Relaxed structures from a DFT study of gaseous LiF; name: lithium fluoride

They can include metastable forms and fragments. An ion may have rearranged or come apart. Learned potentials proposed many of the starting structures.

The neutral form of LiF (1 F and 1 Li atoms, singlet), relaxed in ωB97X-D3(BJ):
2
pbc="F F F"
Li 0.499 0.599 0.088
F -0.499 -0.599 -0.088

The cation of LiF (1 F and 1 Li atoms, charge +1, doublet), relaxed in ωB97X-D3(BJ):
2
pbc="F F F"
Li 0.636 0.812 0.099
F -0.636 -0.812 -0.099

The anion of LiF (1 F and 1 Li atoms, charge -1, doublet), relaxed in ωB97X-D3(BJ):
2
pbc="F F F"
Li 0.536 0.607 0.098
F -0.536 -0.607 -0.098
